Relaxed structures from a DFT study of interstitial H in amorphous In-Ga-Zn oxide (In:Ga:Zn = 1:3:2)

They can include metastable forms and reference structures, such as a clean host or a free molecule. Learned potentials proposed many of the starting structures, and made any amorphous part.

A periodic cell (Ga36HIn12O96Zn24, charge +1), relaxed in r2SCAN:
169
Lattice="12.8426 0 0 0 12.8426 0 0 0 12.8426" pbc="T T T"
O 8.29 11.742 0.013
In 2.172 3.079 0.132
O 7.075 1.357 0.3
Ga 5.936 2.834 0.305
O 3.964 8.589 0.315
Ga 10.077 12.093 0.302
In 3.455 6.459 0.437
Zn 10.117 7.726 0.39
O 6.323 9.846 0.399
In 8.856 2.608 0.504
Zn 0.065 5.819 0.496
Zn 12.03 2.798 0.677
O 7.272 4.061 0.68
O 0.73 12.049 0.798
O 10.445 3.835 0.926
O 1.546 6.904 1.141
O 4.395 2.981 1.246
O 2.228 1.274 1.258
O 0.657 4.085 1.304
In 7.286 6.073 1.329
O 9.716 9.386 1.299
In 4.424 10.485 1.301
Ga 7.125 12.614 1.283
O 11.325 6.56 1.359
Zn 0.662 8.478 1.473
Zn 7.777 9.503 1.693
O 5.34 12.491 1.895
Zn 4.081 1.168 2.003
O 10.743 11.965 1.991
Ga 10.517 5.144 2.241
O 4.226 5.804 2.238
O 6.977 7.818 2.325
Ga 1.065 11.27 2.441
O 8.939 1.513 2.45
O 12.658 9.849 2.502
Ga 10.833 10.125 2.507
O 2.659 10.391 2.539
O 7.756 11.469 2.626
O 11.907 1.913 2.695
O 8.802 5.515 2.746
Zn 1.011 1.575 2.751
Ga 10.574 0.718 2.949
Zn 5.087 4.069 2.854
Zn 0.659 4.833 3.099
O 6.302 2.505 3.318
O 5.179 9.765 3.283
Zn 6.016 11.461 3.676
O 1.129 12.64 3.673
O 11.549 4.738 3.775
Ga 3.319 6.17 3.767
O 3.485 1.693 3.859
Ga 8.058 2.251 3.906
O 1.498 6.365 3.912
Zn 5.932 7.898 3.888
O 1.127 3.131 4.029
O 6.334 5.361 4.201
O 10.098 10.018 4.176
Zn 8.88 11.57 4.317
Zn 12.049 2.949 4.531
O 3.815 4.473 4.463
Ga 8.161 5.246 4.484
In 3.451 9.756 4.467
O 10.193 0.153 4.622
Ga 2.634 0.143 4.703
O 4.018 7.599 4.729
O 4.455 12.294 4.705
In 5.439 1.324 4.859
O 8.9 3.575 4.853
O 11.827 7.581 4.971
Ga 2.68 3.048 5.104
Ga 0.812 7.607 5.115
O 1.523 9.3 5.18
O 7.216 11.464 5.314
Zn 11.038 5.84 5.366
O 7.519 1.385 5.497
O 7.026 8.342 5.51
Ga 10.876 9.06 5.511
O 9.159 6.33 5.608
Ga 5.39 4.644 5.694
O 2.471 11.54 5.949
O 2.215 1.421 6.052
O 4.876 2.859 6.185
Ga 6.576 9.962 6.185
Zn 11.004 0.154 6.347
H 1.883 4.924 6.253
O 4.74 10.042 6.261
O 11.983 2.19 6.429
Ga 0.879 10.714 6.412
O 2.103 4.051 6.618
Ga 8.355 7.644 6.591
O 12.067 9.935 6.556
Zn 8.135 3.059 6.747
O 6.995 4.636 6.749
O 1.507 6.884 6.674
Zn 3.496 7.29 6.657
Ga 4.186 11.738 6.789
O 12.02 5.075 6.878
O 9.674 8.886 6.92
O 5.388 0.291 7.026
O 4.559 5.694 7.002
O 12.803 12.446 7.01
Ga 0.757 1.339 7.116
In 7.561 12.785 7.133
O 9.552 12.337 7.397
Ga 11.406 3.529 7.689
Ga 5.292 1.992 7.809
O 7.344 10.539 7.785
Ga 0.469 5.955 7.894
O 9.585 3.483 8.011
Zn 9.618 10.543 8.015
O 7.111 1.916 8.232
Zn 3.354 4.542 8.189
O 7.478 7.509 8.234
In 6.33 5.764 8.331
O 3.685 8.274 8.303
Zn 12.36 9.014 8.283
O 1.153 10.228 8.285
O 3.701 11.512 8.555
Ga 2.885 9.879 8.775
O 1.003 1.251 8.928
O 4.098 2.869 8.873
O 12.345 7.22 8.881
O 1.763 5.299 9.037
In 12.84 12.106 9.216
O 12.115 3.619 9.342
O 11.357 10.415 9.265
In 6.973 9.244 9.368
Ga 9.133 4.091 9.688
O 4.692 5.745 9.658
O 11.466 0.808 9.934
Ga 4.137 7.526 9.937
O 7.473 5.033 9.998
O 8.445 0.12 10.244
O 5.321 0.699 10.183
Zn 7.102 1.603 10.223
Ga 12.79 2.173 10.203
O 10.031 5.607 10.242
O 8.797 10.011 10.287
Ga 11.556 6.594 10.44
Ga 4.223 2.119 10.546
O 3.439 9.756 10.507
O 6.274 10.857 10.525
O 5.812 8.065 10.615
In 4.403 11.691 10.605
Ga 9.909 1.099 10.769
Ga 1.766 5.684 10.805
Ga 10.546 9.743 10.793
O 8.903 2.694 10.897
Zn 8.459 6.381 11.04
O 2.752 7.227 11.119
Ga 7.855 11.461 11.091
O 1.031 11.999 11.051
Zn 5.699 5.077 11.197
O 5.588 3.138 11.351
O 0.048 5.828 11.416
O 10.834 8.051 11.351
O 2.835 1.592 11.552
Zn 2.428 9.045 11.943
O 0.288 2.36 11.996
O 2.837 4.768 12.02
O 11.101 11.042 12.02
Ga 0.11 10.983 12.285
Ga 2.097 0.091 12.523
Ga 5.741 8.291 12.483
O 0.655 9.287 12.508
O 10.219 1.029 12.635
O 3.565 11.767 12.556
O 5.601 6.372 12.693
O 8.312 7.172 12.672

A periodic cell (Ga36HIn12O96Zn24, charge +1), relaxed in HSE06:
169
Lattice="12.8426 0 0 0 12.8426 0 0 0 12.8426" pbc="T T T"
O 8.275 11.73 -0.001
In 2.149 3.08 0.111
O 7.081 1.358 0.336
Ga 5.946 2.834 0.312
O 3.946 8.586 0.311
Ga 10.055 12.089 0.305
In 3.453 6.457 0.447
Zn 10.13 7.729 0.395
O 6.301 9.829 0.408
In 8.851 2.6 0.536
Zn 0.071 5.826 0.49
Zn 12.03 2.81 0.684
O 7.277 4.061 0.686
O 0.751 12.049 0.797
O 10.434 3.825 0.937
O 1.549 6.92 1.121
O 2.225 1.291 1.239
O 4.41 2.978 1.251
O 0.656 4.091 1.302
In 7.302 6.076 1.316
O 9.721 9.385 1.308
In 4.41 10.477 1.297
Ga 7.094 12.587 1.262
O 11.322 6.542 1.357
Zn 0.679 8.504 1.457
Zn 7.774 9.486 1.687
O 5.319 12.475 1.879
Zn 4.074 1.178 2.002
O 10.725 11.969 1.989
Ga 10.511 5.139 2.242
O 4.21 5.803 2.242
O 6.986 7.799 2.33
Ga 1.076 11.273 2.439
O 8.959 1.542 2.477
O 12.661 9.866 2.495
Ga 10.838 10.132 2.507
O 2.656 10.374 2.537
O 7.741 11.474 2.615
O 11.915 1.899 2.705
O 8.798 5.508 2.746
Zn 1.022 1.577 2.752
Zn 5.072 4.064 2.861
Ga 10.574 0.717 2.954
Zn 0.649 4.838 3.103
O 6.296 2.498 3.328
O 5.165 9.762 3.276
Zn 6.003 11.455 3.67
O 1.155 12.64 3.662
O 11.538 4.739 3.779
Ga 3.319 6.167 3.773
O 3.478 1.699 3.864
Ga 8.046 2.254 3.915
O 1.5 6.377 3.902
Zn 5.935 7.9 3.887
O 1.127 3.14 4.025
O 6.33 5.351 4.223
O 10.113 10.014 4.175
Zn 8.875 11.558 4.301
Zn 12.055 2.948 4.526
O 3.811 4.475 4.473
Ga 8.156 5.249 4.48
In 3.45 9.737 4.459
O 10.197 0.135 4.618
Ga 2.638 0.15 4.71
O 4.016 7.594 4.729
O 4.46 12.318 4.707
In 5.431 1.337 4.859
O 8.874 3.579 4.863
O 11.836 7.588 4.987
Ga 2.669 3.052 5.101
Ga 0.82 7.608 5.118
O 1.539 9.297 5.191
O 7.214 11.453 5.306
Zn 11.034 5.851 5.373
O 7.505 1.376 5.491
O 7.026 8.348 5.511
Ga 10.884 9.067 5.517
O 9.145 6.33 5.611
Ga 5.388 4.644 5.707
O 2.194 1.427 6.045
O 2.471 11.553 5.954
O 4.877 2.856 6.186
O 4.732 10.05 6.236
Ga 6.565 9.961 6.181
H 1.902 4.928 6.264
Zn 10.99 0.138 6.351
O 11.983 2.193 6.432
Ga 0.891 10.715 6.422
O 2.109 4.052 6.617
Ga 8.355 7.654 6.588
O 12.085 9.928 6.554
O 1.512 6.869 6.668
Zn 3.499 7.28 6.665
Zn 8.137 3.066 6.755
O 6.977 4.623 6.777
Ga 4.187 11.738 6.784
O 12.018 5.08 6.887
O 9.671 8.895 6.913
O 5.387 0.287 7.029
O 4.56 5.688 7.015
O 12.794 12.441 7.019
Ga 0.744 1.331 7.114
In 7.552 12.779 7.102
O 9.527 12.327 7.391
Ga 11.408 3.532 7.688
Ga 5.301 1.989 7.798
O 7.315 10.531 7.783
Ga 0.473 5.955 7.894
O 9.592 3.489 8.015
Zn 9.6 10.542 8.036
O 7.112 1.893 8.221
Zn 3.354 4.52 8.193
O 7.468 7.514 8.225
In 6.339 5.765 8.337
O 3.692 8.281 8.306
Zn 12.377 9.027 8.291
O 1.17 10.237 8.286
O 3.73 11.501 8.553
Ga 2.897 9.884 8.776
O 0.989 1.243 8.922
O 4.118 2.85 8.88
O 12.355 7.225 8.877
O 1.766 5.3 9.038
In 12.838 12.116 9.221
O 12.125 3.607 9.332
O 11.375 10.424 9.276
In 6.969 9.242 9.361
Ga 9.14 4.093 9.689
O 4.714 5.745 9.657
Ga 4.143 7.513 9.924
O 11.467 0.806 9.954
O 7.488 5.044 9.998
O 5.333 0.687 10.229
Zn 7.117 1.582 10.201
Ga 12.788 2.169 10.199
O 10.051 5.602 10.232
O 8.463 0.115 10.254
O 8.81 10.016 10.25
Ga 11.562 6.605 10.431
O 3.429 9.775 10.507
O 6.286 10.845 10.526
Ga 4.239 2.11 10.557
O 5.801 8.081 10.608
In 4.42 11.678 10.605
Ga 9.911 1.107 10.781
Ga 1.767 5.691 10.803
Ga 10.553 9.752 10.791
O 8.904 2.693 10.885
Zn 8.492 6.378 11.038
O 2.762 7.225 11.101
Ga 7.866 11.455 11.073
O 1.014 12.017 11.054
Zn 5.713 5.078 11.199
O 10.825 8.057 11.336
O 5.578 3.143 11.37
O 0.053 5.85 11.408
O 2.831 1.601 11.543
Zn 2.418 9.03 11.924
O 0.279 2.381 11.987
O 2.815 4.781 12.038
O 11.094 11.043 12.03
Ga 0.105 11.003 12.288
Ga 2.11 0.093 12.514
Ga 5.71 8.293 12.473
O 0.651 9.31 12.497
O 3.572 11.77 12.545
O 10.193 1.024 12.644
O 5.599 6.383 12.696
O 8.336 7.148 12.677

A periodic cell (Ga36In12O96Zn24), relaxed in r2SCAN:
168
Lattice="12.8426 0 0 0 12.8426 0 0 0 12.8426" pbc="T T T"
O 8.329 11.734 0.002
In 2.184 3.096 0.122
O 7.108 1.354 0.307
Ga 5.969 2.834 0.334
Zn 10.173 7.742 0.34
O 3.987 8.603 0.347
Ga 10.116 12.077 0.292
O 6.353 9.853 0.416
In 8.886 2.603 0.493
Zn 0.074 5.832 0.464
In 3.478 6.464 0.464
Zn 12.06 2.802 0.69
O 7.31 4.068 0.656
O 0.749 12.055 0.792
O 10.464 3.842 0.906
O 1.554 6.916 1.126
O 2.222 1.299 1.246
O 4.411 2.978 1.242
O 0.67 4.105 1.304
In 7.325 6.081 1.322
O 11.338 6.566 1.343
O 9.753 9.384 1.291
In 4.45 10.509 1.303
Ga 7.155 12.599 1.268
Zn 0.695 8.497 1.481
Zn 7.809 9.503 1.706
O 5.373 12.497 1.888
Zn 4.081 1.157 1.998
O 10.766 11.975 1.988
Ga 10.515 5.156 2.216
O 4.178 5.769 2.284
O 7.007 7.819 2.339
O 8.966 1.535 2.454
O 12.687 9.875 2.491
Ga 10.862 10.133 2.504
O 2.682 10.431 2.527
Ga 1.086 11.309 2.452
O 7.785 11.47 2.62
O 11.936 1.932 2.695
O 8.802 5.499 2.749
Zn 1.07 1.649 2.792
Ga 10.602 0.734 2.946
Zn 5.016 4.047 2.891
Zn 0.642 4.91 3.082
O 6.309 2.547 3.315
O 5.208 9.787 3.281
O 11.538 4.771 3.746
Zn 6.031 11.497 3.681
O 1.139 12.683 3.677
O 3.482 1.709 3.805
Ga 3.299 6.186 3.822
Ga 8.06 2.255 3.906
O 1.484 6.442 3.897
Zn 5.936 7.9 3.889
O 1.099 3.22 4.05
O 6.324 5.374 4.222
O 10.13 10.042 4.173
Zn 8.901 11.582 4.315
Zn 12.026 3 4.534
Ga 8.157 5.248 4.496
In 3.472 9.784 4.45
O 10.208 0.169 4.617
O 3.764 4.498 4.564
Ga 2.65 0.23 4.701
O 4.032 7.624 4.735
O 4.476 12.326 4.713
In 5.394 1.395 4.852
O 8.903 3.578 4.86
O 11.842 7.628 4.924
Ga 0.826 7.696 5.11
O 1.514 9.412 5.101
Ga 2.473 3.297 5.317
Zn 11.048 5.894 5.34
O 7.236 11.448 5.304
O 7.504 1.381 5.481
O 7.006 8.339 5.528
Ga 10.902 9.09 5.517
O 9.163 6.364 5.581
Ga 5.41 4.671 5.728
O 2.21 1.532 6.034
O 2.471 11.651 5.979
O 4.93 2.898 6.236
Ga 6.555 9.966 6.185
O 4.718 10.065 6.243
Zn 11.018 0.205 6.351
O 11.973 2.171 6.415
Ga 0.9 10.758 6.405
Ga 8.363 7.663 6.587
O 12.11 9.919 6.579
Zn 8.151 3.055 6.748
O 1.532 7.097 6.695
Zn 3.505 7.283 6.688
O 1.877 4.157 6.832
O 7.046 4.665 6.756
O 12.016 5.046 6.778
Ga 4.194 11.772 6.782
O 9.669 8.92 6.895
O 5.409 0.309 7.032
O 4.59 5.705 7.045
O 12.821 12.468 7.011
Ga 0.775 1.379 7.132
In 7.573 12.763 7.11
O 9.572 12.32 7.377
Ga 0.762 5.66 7.61
Ga 11.423 3.548 7.659
Ga 5.348 1.994 7.827
O 7.292 10.558 7.784
O 9.613 3.457 8.015
Zn 9.745 10.545 8.02
Zn 3.352 4.467 8.149
O 7.166 1.904 8.238
O 7.521 7.514 8.247
Zn 12.519 8.882 8.247
O 3.806 8.293 8.329
O 1.225 10.223 8.261
In 6.374 5.763 8.355
O 3.767 11.515 8.56
O 12.458 7.074 8.743
Ga 2.955 9.88 8.777
O 1.057 1.222 8.933
O 4.16 2.861 8.897
O 1.921 5.409 9.056
O 11.46 10.354 9.241
In 0.052 12.079 9.2
O 12.223 3.61 9.273
In 6.992 9.252 9.362
Ga 9.16 4.075 9.686
O 4.786 5.731 9.711
O 11.508 0.801 9.919
Ga 4.19 7.48 9.943
O 7.537 5.042 10.021
O 8.5 0.113 10.239
O 5.372 0.705 10.219
Zn 7.152 1.589 10.232
Ga 12.837 2.166 10.183
O 10.113 5.556 10.218
O 8.858 10.017 10.24
Ga 11.655 6.552 10.293
O 3.439 9.814 10.531
O 6.319 10.859 10.547
Ga 4.273 2.13 10.574
O 5.837 8.091 10.638
In 4.444 11.703 10.617
Ga 9.961 1.091 10.767
Ga 1.809 5.718 10.806
Ga 10.61 9.707 10.752
O 8.942 2.679 10.9
Zn 8.595 6.393 11.03
Ga 7.916 11.45 11.074
O 1.055 12.009 11.053
Zn 5.794 5.082 11.242
O 2.822 7.245 11.154
O 10.861 7.994 11.264
O 5.634 3.142 11.378
O 0.087 5.833 11.395
O 2.855 1.608 11.54
O 0.3 2.378 11.982
O 2.86 4.79 12.043
Zn 2.459 9.048 11.951
O 11.129 11.018 12
Ga 0.141 10.983 12.281
Ga 2.113 0.108 12.519
Ga 5.756 8.306 12.497
O 0.677 9.285 12.502
O 10.258 1.017 12.634
O 3.6 11.809 12.57
O 5.63 6.387 12.736
O 8.361 7.168 12.663

A periodic cell (Ga36HIn12O96Zn24, charge -1), relaxed in r2SCAN:
169
Lattice="12.8426 0 0 0 12.8426 0 0 0 12.8426" pbc="T T T"
In 2.213 3.107 0.145
O 8.343 11.807 0.076
Ga 5.965 2.853 0.344
Zn 10.138 7.749 0.334
O 3.997 8.619 0.297
Ga 10.146 12.153 0.332
O 7.093 1.37 0.366
Zn 0.092 5.82 0.506
In 3.463 6.497 0.461
O 6.358 9.86 0.451
In 8.888 2.583 0.561
Zn 12.033 2.764 0.626
O 7.31 4.071 0.697
O 0.781 12.055 0.723
O 10.448 3.868 0.884
O 1.552 6.957 1.121
O 2.279 1.275 1.237
O 9.722 9.393 1.247
O 4.408 3.004 1.264
O 0.702 4.108 1.316
In 7.31 6.089 1.331
O 11.32 6.569 1.315
In 4.44 10.501 1.31
Ga 7.155 12.613 1.337
Zn 0.67 8.535 1.396
Zn 7.813 9.491 1.734
O 5.348 12.492 1.896
Zn 4.102 1.181 2.022
O 10.72 11.978 2.028
O 12.003 1.694 2.248
Ga 10.511 5.163 2.209
O 4.156 5.777 2.282
O 6.988 7.811 2.381
O 12.649 9.879 2.423
Ga 1.053 11.292 2.388
O 8.976 1.494 2.509
Ga 10.822 10.148 2.472
O 2.643 10.395 2.496
Zn 1.006 1.565 2.708
O 7.741 11.434 2.664
O 8.793 5.509 2.758
Zn 5.038 4.068 2.9
Ga 10.675 0.783 3.094
Zn 0.621 4.798 3.121
O 6.289 2.531 3.322
O 5.124 9.746 3.305
O 1.133 12.637 3.632
O 11.534 4.772 3.731
Zn 6.018 11.416 3.715
O 3.463 1.717 3.844
Ga 3.262 6.146 3.819
Ga 8.051 2.259 3.915
O 1.45 6.349 3.908
Zn 5.875 7.894 3.91
O 1.021 3.071 4.075
O 10.037 9.838 4.091
O 6.254 5.399 4.234
Zn 8.927 11.488 4.327
H 10.638 2.133 4.464
Ga 8.092 5.307 4.485
In 3.363 9.758 4.469
Zn 11.974 2.936 4.569
O 3.731 4.456 4.557
O 10.426 12.651 4.623
Ga 2.617 0.133 4.68
O 4.465 12.311 4.681
O 3.952 7.592 4.755
In 5.43 1.333 4.857
O 8.719 3.633 4.92
O 11.811 7.526 4.959
Ga 0.787 7.589 5.118
O 1.391 9.321 5.103
Ga 2.585 3.046 5.158
Zn 10.991 5.804 5.34
O 7.249 11.352 5.315
O 7.537 1.278 5.43
Ga 10.846 8.982 5.465
O 9.127 6.375 5.588
O 6.907 8.271 5.593
Ga 5.375 4.644 5.745
O 2.47 11.466 5.862
O 2.318 1.329 6.068
O 4.963 2.854 6.216
Ga 6.499 9.922 6.229
O 4.668 10.048 6.24
Zn 11.165 0.317 6.342
Ga 0.817 10.735 6.409
Ga 8.32 7.654 6.619
O 11.977 9.879 6.606
O 12.086 2.177 6.666
O 1.479 6.969 6.712
Zn 3.452 7.236 6.689
Ga 4.16 11.768 6.743
Zn 8.094 3.095 6.779
O 1.854 3.692 6.827
O 6.975 4.711 6.806
O 11.974 5.057 6.842
O 9.602 8.941 6.853
O 5.412 0.272 7.003
O 4.47 5.621 7.053
O 0.009 12.364 7.055
In 7.62 12.687 7.093
Ga 1.073 1.994 7.251
O 9.649 12.38 7.356
Ga 11.367 3.549 7.733
Zn 10.235 10.631 7.715
Ga 5.343 1.942 7.824
Ga 0.519 5.836 7.814
O 7.132 10.6 7.819
O 9.555 3.53 8.04
Zn 3.241 4.397 8.077
O 7.177 1.869 8.185
O 1.245 10.108 8.2
O 7.514 7.512 8.294
O 3.821 8.264 8.28
Zn 12.526 8.923 8.343
In 6.28 5.805 8.381
O 3.677 11.557 8.527
Ga 2.979 9.86 8.689
O 12.371 7.115 8.844
O 4.179 2.876 8.878
O 1.129 1.416 8.987
O 1.81 5.301 9.032
In 0.133 12.266 9.131
O 11.489 10.378 9.289
O 12.131 3.743 9.361
In 7.073 9.296 9.398
Ga 9.101 4.116 9.723
O 4.718 5.81 9.737
O 11.535 0.9 9.909
O 7.463 5.059 10.031
Ga 4.194 7.599 9.975
O 5.379 0.728 10.142
Zn 7.192 1.538 10.168
Ga 12.829 2.291 10.201
O 8.525 0.064 10.255
O 10.028 5.608 10.293
Ga 11.592 6.552 10.422
O 3.525 9.734 10.44
O 8.793 9.938 10.5
Ga 4.287 2.147 10.558
O 5.894 8.101 10.647
O 6.317 10.889 10.595
In 4.449 11.704 10.553
Ga 9.96 1.103 10.742
Ga 1.815 5.714 10.792
Ga 10.585 9.754 10.777
O 8.884 2.663 10.858
Zn 8.45 6.444 11.02
O 1.091 12.042 10.977
O 2.774 7.268 11.117
Zn 5.697 5.101 11.246
Ga 7.908 11.45 11.179
O 10.892 8.046 11.316
O 5.595 3.171 11.403
O 0.098 5.838 11.422
O 2.906 1.612 11.563
Zn 2.482 9.103 11.906
O 0.356 2.456 11.968
O 2.875 4.806 12.033
O 11.127 11.09 11.996
Ga 0.138 11.029 12.191
O 0.695 9.334 12.422
Ga 2.16 0.109 12.504
Ga 5.797 8.316 12.502
O 3.598 11.748 12.502
O 10.255 1.069 12.598
O 5.609 6.398 12.75
O 8.3 7.208 12.672

A periodic cell (Ga36HIn12O96Zn24, charge -1), relaxed in HSE06:
169
Lattice="12.8426 0 0 0 12.8426 0 0 0 12.8426" pbc="T T T"
In 2.195 3.111 0.129
O 8.321 11.796 0.06
Zn 10.152 7.75 0.343
O 3.979 8.616 0.293
Ga 10.119 12.149 0.329
O 7.095 1.374 0.403
Ga 5.971 2.856 0.352
Zn 0.102 5.829 0.504
In 3.463 6.495 0.475
O 6.333 9.846 0.456
In 8.88 2.576 0.61
Zn 12.034 2.775 0.643
O 7.312 4.071 0.71
O 0.803 12.056 0.716
O 10.436 3.858 0.9
O 1.559 6.974 1.109
O 2.277 1.291 1.218
O 4.42 3.003 1.272
O 0.704 4.114 1.317
In 7.322 6.092 1.327
O 11.32 6.553 1.317
O 9.726 9.392 1.254
In 4.423 10.494 1.305
Ga 7.117 12.586 1.313
Zn 0.694 8.563 1.381
Zn 7.808 9.478 1.722
O 5.322 12.474 1.875
Zn 4.093 1.19 2.022
O 10.701 11.98 2.019
Ga 10.507 5.16 2.214
O 12.01 1.683 2.251
O 4.15 5.78 2.288
O 6.992 7.797 2.383
O 12.652 9.898 2.413
Ga 1.063 11.299 2.38
O 8.994 1.521 2.535
Ga 10.828 10.157 2.467
O 2.637 10.38 2.491
Zn 1.015 1.568 2.707
O 7.723 11.44 2.651
O 8.79 5.504 2.762
Zn 5.028 4.061 2.911
Ga 10.678 0.783 3.09
Zn 0.616 4.8 3.128
O 6.285 2.518 3.333
O 5.104 9.746 3.298
O 1.159 12.638 3.618
O 11.528 4.778 3.738
Zn 6.008 11.408 3.71
O 3.459 1.718 3.85
Ga 3.267 6.143 3.827
Ga 8.04 2.25 3.93
O 1.458 6.355 3.904
Zn 5.875 7.906 3.905
O 1.022 3.076 4.076
O 10.059 9.845 4.087
O 6.255 5.378 4.253
Zn 8.925 11.483 4.307
H 10.643 2.122 4.489
Ga 8.091 5.296 4.484
In 3.358 9.75 4.465
Zn 11.976 2.947 4.578
O 3.727 4.455 4.564
O 10.424 12.653 4.613
Ga 2.62 0.135 4.685
O 4.467 12.326 4.681
O 3.949 7.591 4.755
In 5.422 1.337 4.858
O 8.699 3.623 4.932
O 11.823 7.532 4.971
Ga 0.798 7.587 5.12
O 1.403 9.317 5.111
Ga 2.58 3.044 5.157
O 7.249 11.338 5.305
O 7.517 1.253 5.42
Zn 10.992 5.818 5.351
Ga 10.858 8.989 5.461
O 9.116 6.363 5.594
O 6.912 8.279 5.586
Ga 5.375 4.64 5.758
O 2.47 11.469 5.862
O 2.302 1.329 6.062
O 4.963 2.848 6.213
Ga 6.492 9.921 6.224
O 4.665 10.054 6.22
Zn 11.159 0.314 6.338
Ga 0.826 10.732 6.425
Ga 8.322 7.662 6.608
O 11.984 9.879 6.606
O 12.087 2.18 6.681
O 1.486 6.956 6.708
Zn 3.458 7.228 6.696
Ga 4.16 11.765 6.74
Zn 8.101 3.104 6.795
O 1.865 3.68 6.829
O 6.96 4.697 6.832
O 9.608 8.938 6.838
O 11.982 5.061 6.852
O 5.408 0.265 7.006
O 4.474 5.614 7.062
O 12.84 12.348 7.077
In 7.613 12.674 7.063
Ga 1.072 2 7.253
O 9.632 12.369 7.34
Ga 11.373 3.556 7.738
Zn 10.242 10.63 7.713
Ga 5.349 1.939 7.81
Ga 0.523 5.845 7.822
O 7.119 10.594 7.811
O 9.564 3.542 8.045
Zn 3.245 4.382 8.084
O 7.177 1.847 8.167
O 1.263 10.088 8.191
O 7.503 7.522 8.276
O 3.835 8.269 8.279
Zn 12.53 8.933 8.348
In 6.293 5.81 8.385
O 3.696 11.547 8.525
Ga 2.989 9.858 8.688
O 12.378 7.121 8.847
O 4.195 2.855 8.883
O 1.112 1.423 8.984
O 1.81 5.296 9.036
In 0.114 12.294 9.14
O 11.488 10.381 9.294
O 12.135 3.744 9.361
In 7.073 9.296 9.387
Ga 9.108 4.121 9.725
O 4.741 5.817 9.733
O 11.532 0.911 9.932
O 7.478 5.074 10.032
Ga 4.203 7.596 9.964
Zn 7.209 1.51 10.137
O 5.391 0.719 10.187
Ga 12.825 2.299 10.204
O 8.545 0.053 10.259
O 10.046 5.605 10.288
Ga 11.599 6.561 10.421
O 3.524 9.742 10.435
O 8.795 9.931 10.482
In 4.463 11.692 10.549
Ga 4.301 2.141 10.567
O 5.89 8.117 10.642
O 6.325 10.883 10.581
Ga 9.955 1.114 10.756
O 8.877 2.659 10.832
Ga 1.818 5.721 10.792
Ga 10.584 9.757 10.777
Zn 8.481 6.442 11.025
O 1.068 12.058 10.972
O 2.784 7.267 11.097
Zn 5.709 5.107 11.247
Ga 7.915 11.44 11.16
O 10.888 8.051 11.31
O 5.575 3.185 11.426
O 0.106 5.859 11.419
O 2.898 1.624 11.552
Zn 2.473 9.088 11.884
O 0.346 2.48 11.967
O 11.119 11.092 12.002
O 2.855 4.821 12.054
Ga 0.131 11.048 12.19
O 0.693 9.358 12.411
Ga 2.171 0.115 12.492
Ga 5.766 8.319 12.493
O 3.6 11.751 12.483
O 10.219 1.066 12.608
O 8.327 7.179 12.686
O 5.609 6.411 12.754
